Relaxed structures: WTeS on Mo0.25W0.75Te2

In the stack, the two sheets are strained by up to about 3% to share a cell.

The stack (Mo3S13Te37W22), relaxed in r2SCAN+rVV10:
75
Lattice="12.1759 0 0 -6.0879 10.5446 0 0 0 24.5739" pbc="T T F"
Te 2.027 0 6.989
Te 8.117 0 6.993
Te -1.013 1.755 6.989
Te 5.074 1.759 6.989
Te 2.029 3.515 6.993
Te 8.115 3.515 6.989
Te -1.013 5.274 6.989
Te 5.075 5.27 6.989
Te -4.059 7.03 6.992
Te 2.027 7.03 6.989
Te -1.014 8.785 6.989
Te 5.074 8.789 6.989
Mo -0.001 0 8.796
W 6.083 0.001 8.798
W 3.047 1.755 8.798
W 9.133 1.761 8.798
W -0.006 3.515 8.799
Mo 6.089 3.515 8.797
W -3.04 5.267 8.798
W 3.047 5.277 8.799
Mo 0 7.03 8.799
W 6.084 7.028 8.797
W -3.04 8.792 8.797
W 3.045 8.782 8.798
Te 2.026 0.003 10.602
Te 5.074 1.762 10.61
Te 11.157 1.754 10.607
Te 2.027 3.516 10.606
Te 8.115 3.514 10.612
Te -1.014 5.275 10.612
Te 5.077 5.268 10.61
Te -4.054 7.03 10.602
Te 2.028 7.028 10.611
Te -1.011 8.789 10.609
Te 5.075 8.785 10.603
Te 2.028 10.543 10.607
S 5.463 0.437 14.21
S 8.741 1.253 14.209
S -0.154 2.066 14.215
S 3.122 2.873 14.211
S 6.396 3.685 14.208
S -2.499 4.497 14.209
S 0.78 5.309 14.209
S 4.051 6.121 14.211
S 7.329 6.929 14.217
S -1.563 7.736 14.212
S 1.714 8.553 14.21
S 4.992 9.366 14.219
S -3.903 10.17 14.221
W 0.31 0.17 15.68
W 3.59 0.981 15.679
W 6.866 1.792 15.678
W 10.144 2.604 15.678
W 1.248 3.415 15.679
W 4.525 4.226 15.678
W 7.803 5.036 15.678
W -1.095 5.847 15.679
W 2.182 6.66 15.68
W 5.46 7.47 15.68
W -3.437 8.279 15.68
W -0.158 9.092 15.679
W 3.119 9.905 15.679
Te 5.461 0.44 17.563
Te 8.739 1.251 17.563
Te -0.158 2.062 17.563
Te 3.12 2.874 17.563
Te 6.398 3.685 17.563
Te -2.5 4.496 17.563
Te 0.778 5.307 17.563
Te 4.057 6.118 17.563
Te 7.335 6.929 17.564
Te -1.563 7.741 17.563
Te 1.715 8.552 17.563
Te 4.993 9.363 17.564
Te -3.905 10.174 17.564
